Relaxed surfaces of ZnMg2Se6 (P21/c)

Miller indices refer to the conventional cell with roughly a = 9.9 Å, b = 6.4 Å, c = 6.5 Å, beta = 103.7°. A slab's termination, or an adsorbate's site, needn't be the most stable one. Unless it was free, the lattice is the bulk crystal's, which may come from another functional.

A (100) slab (8 Mg, 24 Se and 4 Zn atoms), relaxed in r2SCAN+rVV10 with the first 16 atoms held:
36
Lattice="6.3897 0 0 0 6.4047 0 0 0 31.7422" pbc="T T F"
Se 3.891 1.589 11.648
Se 5.694 4.792 11.648
Se 0.696 1.066 13.588
Se 2.499 4.269 13.588
Mg 3.178 1.746 14.282
Mg 0.017 4.948 14.282
Se 5.717 2.435 14.956
Se 3.868 5.638 14.956
Se 2.489 2.472 16.786
Se 0.706 5.674 16.786
Zn 0 1.77 17.431
Zn 3.195 4.973 17.431
Se 3.901 1.069 18.076
Se 5.683 4.271 18.076
Se 0.673 1.105 19.906
Se 2.522 4.308 19.906
Se 0.696 1.724 7.049
Se 2.499 4.926 7.049
Zn 2.89 0.948 8.02
Zn 0.305 4.15 8.02
Se 5.682 0.224 8.282
Se 3.903 3.426 8.282
Se 2.492 0.19 10.353
Se 0.703 3.392 10.353
Mg 6.319 0.865 10.872
Mg 3.266 4.067 10.872
Mg 3.163 1.802 20.634
Mg 0.032 5.004 20.634
Se 5.663 2.499 21.207
Se 3.921 5.701 21.207
Se 2.495 1.886 23.35
Se 0.7 5.089 23.35
Mg 6.28 2.527 23.753
Mg 3.305 5.729 23.753
Se 5.699 0.123 24.652
Se 3.886 3.325 24.652

A (10-2) slab (16 Mg, 48 Se and 8 Zn atoms), relaxed in r2SCAN+rVV10:
72
Lattice="6.3897 0 0 0 19.3337 0 0 0 25.6645" pbc="T T F"
Se 2.544 6.673 7.056
Se 0.651 16.34 7.056
Se 5.656 8.451 7.237
Se 3.929 18.118 7.237
Se 0.731 3.334 7.464
Se 2.464 13 7.464
Mg 0.09 5.945 7.928
Mg 3.105 15.612 7.928
Se 3.931 5.188 8.302
Zn 3.315 8.796 8.258
Se 5.653 14.855 8.302
Zn 6.27 18.463 8.258
Mg 3.076 2.61 8.426
Mg 0.119 12.277 8.426
Se 5.698 1.861 8.713
Se 0.763 9.637 8.671
Se 3.887 11.528 8.713
Se 2.432 19.304 8.671
Se 0.74 6.392 10.412
Se 2.454 16.059 10.412
Se 3.994 8.185 10.554
Se 5.59 17.852 10.554
Se 2.449 3.045 10.929
Mg 3.285 5.628 10.941
Se 0.746 12.712 10.929
Mg 6.3 15.295 10.941
Zn 0.157 8.878 11.114
Zn 3.037 18.545 11.114
Mg 6.319 2.257 11.351
Mg 3.265 11.924 11.351
Se 5.745 4.922 11.659
Se 3.839 14.589 11.659
Se 2.562 9.391 12.002
Se 0.633 19.058 12.002
Se 3.822 1.513 12.106
Se 5.763 11.18 12.106
Se 2.568 6.101 13.558
Se 0.627 15.768 13.558
Se 5.757 7.89 13.663
Se 3.828 17.557 13.663
Se 0.645 2.692 14.006
Se 2.55 12.359 14.006
Mg 0.071 5.357 14.313
Mg 3.124 15.024 14.313
Zn 3.352 8.403 14.55
Zn 6.232 18.069 14.55
Mg 3.105 1.986 14.723
Se 3.941 4.569 14.735
Mg 0.09 11.653 14.723
Se 5.644 14.236 14.735
Se 0.799 9.096 15.111
Se 2.396 18.762 15.111
Se 5.649 1.222 15.252
Se 3.935 10.889 15.252
Se 0.692 5.753 16.951
Se 3.958 7.644 16.994
Se 2.503 15.42 16.951
Se 5.627 17.311 16.994
Mg 3.314 5.004 17.238
Mg 6.271 14.671 17.238
Se 2.458 2.426 17.363
Zn 0.12 8.485 17.406
Se 0.737 12.093 17.363
Zn 3.075 18.152 17.406
Mg 6.3 1.669 17.736
Mg 3.285 11.336 17.736
Se 5.659 4.281 18.201
Se 3.926 13.947 18.201
Se 2.461 8.83 18.427
Se 0.734 18.497 18.427
Se 3.846 0.941 18.609
Se 5.739 10.608 18.609

A (100) slab (8 Mg, 24 Se and 4 Zn atoms), relaxed in r2SCAN+rVV10:
36
Lattice="6.3897 0 0 0 6.4047 0 0 0 31.6322" pbc="T T F"
Se 2.535 0.099 7.008
Se 0.66 3.301 7.008
Mg 0.149 0.859 7.97
Mg 3.046 4.061 7.97
Se 3.863 1.493 8.417
Se 5.721 4.695 8.417
Se 0.734 1.607 10.396
Se 2.461 4.809 10.396
Zn 3.243 0.914 10.943
Zn 6.342 4.116 10.943
Se 5.68 0.191 11.641
Se 3.904 3.393 11.641
Se 2.533 0.228 13.464
Se 0.662 3.43 13.464
Mg 6.384 0.917 14.161
Mg 3.2 4.119 14.161
Se 3.894 1.595 14.84
Se 5.691 4.797 14.84
Se 0.699 1.061 16.792
Se 2.496 4.263 16.792
Mg 3.189 1.739 17.471
Mg 0.005 4.941 17.471
Se 5.728 2.428 18.168
Se 3.857 5.63 18.168
Se 2.485 2.465 19.991
Se 0.709 5.667 19.991
Zn 0.048 1.742 20.689
Zn 3.147 4.944 20.689
Se 3.928 1.049 21.236
Se 5.656 4.251 21.236
Se 0.668 1.163 23.215
Se 2.527 4.365 23.215
Mg 3.344 1.797 23.662
Mg 6.241 4.999 23.662
Se 5.73 2.557 24.625
Se 3.854 5.759 24.625

A (010) slab (8 Mg, 24 Se and 4 Zn atoms), relaxed in r2SCAN+rVV10:
36
Lattice="6.4047 0 0 -2.3171 9.6262 0 0 0 25.3173" pbc="T T F"
Se 2.541 0.694 7.097
Se 0.742 3.908 7.058
Se -1.623 7.356 7.079
Mg 3.128 3.124 7.967
Mg 0.738 6.48 8.002
Zn 0.31 0.025 8.135
Se 3.393 5.848 8.314
Se 5.758 2.474 8.376
Se 1.61 9.007 8.515
Se 2.499 2.437 10.418
Se 0.121 5.746 10.403
Se -1.601 8.928 10.46
Mg 3.965 6.4 10.944
Mg -0.037 3.098 11.014
Zn 0.963 9.574 10.975
Se 5.693 0.625 11.807
Se 3.87 3.815 11.767
Se 1.513 7.096 11.766
Se 2.491 0.625 13.51
Se 0.667 3.815 13.55
Se -1.689 7.096 13.552
Mg 3.165 3.098 14.304
Zn -2.24 9.574 14.343
Mg 0.762 6.4 14.374
Se 5.701 2.437 14.899
Se 3.323 5.746 14.914
Se 1.602 8.928 14.857
Se -1.593 9.007 16.802
Se 2.556 2.474 16.941
Se 0.191 5.848 17.003
Zn 3.513 0.025 17.183
Mg 3.94 6.48 17.315
Mg -0.075 3.124 17.35
Se 5.743 0.694 18.221
Se 1.58 7.356 18.239
Se 3.944 3.908 18.259

A (10-1) slab (8 Mg, 24 Se and 4 Zn atoms), relaxed in r2SCAN+rVV10:
36
Lattice="6.3897 0 0 0 10.4581 0 0 0 26.3219" pbc="T T F"
Se 0.714 6.221 7.15
Se 5.652 4.399 7.681
Se 3.954 8.029 7.814
Mg 3.281 5.573 7.852
Zn 6.262 7.774 8.955
Se 0.766 1.263 9.317
Se 2.517 8.325 9.697
Se 2.499 4.659 10.134
Mg 3.096 0.403 10.174
Mg 6.378 3.677 10.209
Se 5.74 10.038 10.231
Se 3.914 2.877 10.81
Se 5.678 6.278 10.856
Zn 3.22 6.796 11.714
Se 0.711 7.024 12.603
Se 2.469 0.07 12.681
Mg 6.377 9.601 12.844
Se 0.674 3.406 12.938
Se 3.869 8.748 13.384
Mg 3.182 2.554 13.478
Se 5.664 1.627 13.641
Se 3.906 5.131 13.719
Zn 0.026 5.359 14.608
Se 2.483 5.877 15.466
Se 0.719 9.278 15.512
Mg 6.291 1.294 16.148
Se 2.545 2.117 16.091
Mg 3.183 8.478 16.113
Se 5.694 7.496 16.188
Se 5.712 3.83 16.625
Se 3.961 0.433 17.005
Zn 3.067 4.381 17.367
Se 0.759 4.126 18.508
Mg 0.086 6.582 18.47
Se 2.457 7.755 18.641
Se 3.909 5.934 19.171
